Relaxed crystal structures

Sc(SCN)S (P4/nmm), relaxed in r2SCAN+rVV10:
{"group": "P4/nmm", "origin": 2, "cell": {"a": 3.683, "c": 15.11}, "sites": [["Sc", "2c", 0.25, 0.25, 0.1026], ["S", "2c", 0.25, 0.25, 0.9201], ["N", "2c", 0.25, 0.25, 0.2328], ["C", "2c", 0.25, 0.25, 0.3125], ["S", "2c", 0.25, 0.25, 0.416]]}

Zr(SCN)2S (C2/m), relaxed in r2SCAN+rVV10:
{"group": "C2/m", "cell": {"a": 12.315, "b": 4.882, "c": 5.736, "beta": 93.89}, "sites": [["Zr", "2a", 0, 0, 0], ["S", "2b", 0, 0.5, 0], ["N", "4i", 0.0991, 0, 0.329], ["C", "4i", 0.1372, 0, 0.5224], ["S", "4i", 0.1917, 0, 0.7871]]}

Sc(SCN)S (P21/m), relaxed in r2SCAN+rVV10:
{"group": "P2_1/m", "cell": {"a": 3.558, "b": 5.085, "c": 12.315, "beta": 95.45}, "sites": [["Sc", "2e", 0.2258, 0.25, 0.4169], ["C", "2e", 0.7274, 0.25, 0.2123], ["N", "2e", 0.6809, 0.25, 0.3087], ["S", "2e", 0.7726, 0.25, 0.5705], ["S", "2e", 0.794, 0.25, 0.0887]]}

Sc(SCN)S (P21/m), relaxed in LDA:
{"group": "P2_1/m", "cell": {"a": 3.473, "b": 5.008, "c": 11.896, "beta": 96.25}, "sites": [["Sc", "2e", 0.2222, 0.25, 0.4158], ["C", "2e", 0.7223, 0.25, 0.205], ["N", "2e", 0.6697, 0.25, 0.3042], ["S", "2e", 0.7758, 0.25, 0.5737], ["S", "2e", 0.793, 0.25, 0.0777]]}

Be(SCN)2 (C2), relaxed in LDA:
{"group": "C2", "cell": {"a": 7.828, "b": 6.873, "c": 5.101, "beta": 117.1}, "sites": [["Be", "2a", 0, 0, 0], ["N", "4c", 0.8725, 0.8791, 0.1185], ["C", "4c", 0.7857, 0.7951, 0.2181], ["S", "4c", 0.6706, 0.6834, 0.3681]]}

Be2(SCN)2S (P-3m1), relaxed in r2SCAN+rVV10:
{"group": "P-3m1", "cell": {"a": 3.519, "c": 13.599}, "sites": [["S", "1a", 0, 0, 0], ["Be", "2d", "1/3", "2/3", 0.0817], ["N", "2d", "1/3", "2/3", 0.1909], ["C", "2d", "1/3", "2/3", 0.2793], ["S", "2d", "1/3", "2/3", 0.3936]]}

Mg(SCN)2 (C2/m), relaxed in LDA:
{"group": "C2/m", "cell": {"a": 9.954, "b": 3.335, "c": 6.445, "beta": 93.72}, "sites": [["Mg", "2a", 0, 0, 0], ["N", "4i", 0.1221, 0.5, 0.1225], ["C", "4i", 0.2293, 0.5, 0.2159], ["S", "4i", 0.3736, 0.5, 0.3395]]}

Sc2(SCN)4S (C2/m), relaxed in LDA:
{"group": "C2/m", "cell": {"a": 15.479, "b": 3.679, "c": 9.811, "beta": 96.45}, "sites": [["S", "2a", 0, 0, 0], ["Sc", "4i", 0.0767, 0.5, 0.8849], ["N", "4i", 0.1796, 0.5, 0.0544], ["C", "4i", 0.2438, 0.5, 0.1294], ["S", "4i", 0.3333, 0.5, 0.2359], ["N", "4i", 0.996, 0.5, 0.7112], ["C", "4i", 0.9295, 0.5, 0.6358], ["S", "4i", 0.8405, 0.5, 0.5407]]}

Al(SCN)S (Pmn21), relaxed in r2SCAN+rVV10:
{"group": "Pmn2_1", "cell": {"a": 3.653, "b": 8.75, "c": 5.976}, "sites": [["Al", "2a", 0, 0.0779, 0], ["S", "2a", 0, 0.059, 0.3857], ["N", "2a", 0, 0.2725, 0.9249], ["C", "2a", 0, 0.4092, 0.9225], ["S", "2a", 0, 0.588, 0.9206]]}

Al(SCN)S (P21/m), relaxed in LDA:
{"group": "P2_1/m", "cell": {"a": 7.968, "b": 3.557, "c": 5.828, "beta": 95.35}, "sites": [["Al", "2e", 0.1592, 0.25, -0.0238], ["S", "2e", 0.9563, 0.25, 0.236], ["N", "2e", 0.3679, 0.25, 0.8549], ["C", "2e", 0.5025, 0.25, 0.7896], ["S", "2e", 0.6911, 0.25, 0.7075]]}

Al(SCN)S (P-1), relaxed in r2SCAN+rVV10:
{"group": "P-1", "cell": {"a": 8.058, "b": 3.64, "c": 5.994, "alpha": 88.95, "beta": 95.52, "gamma": 88.49}, "sites": [["Al", "2i", 0.1562, 0.2298, 0.9678], ["S", "2i", 0.9605, 0.2537, 0.2285], ["N", "2i", 0.3641, 0.2509, 0.8548], ["C", "2i", 0.4962, 0.24, 0.789], ["S", "2i", 0.681, 0.219, 0.7047]]}

Al(SCN)S (C2/m), relaxed in r2SCAN+rVV10:
{"group": "C2/m", "cell": {"a": 12.551, "b": 3.767, "c": 9.976, "beta": 124.63}, "sites": [["Al", "4i", 0.1524, 0, 0.3376], ["S", "4i", 0.3794, 0, 0.5601], ["N", "4i", 0.9816, 0, 0.1397], ["C", "4i", 0.8869, 0, 0.0082], ["S", "4i", 0.7567, 0, 0.8219]]}
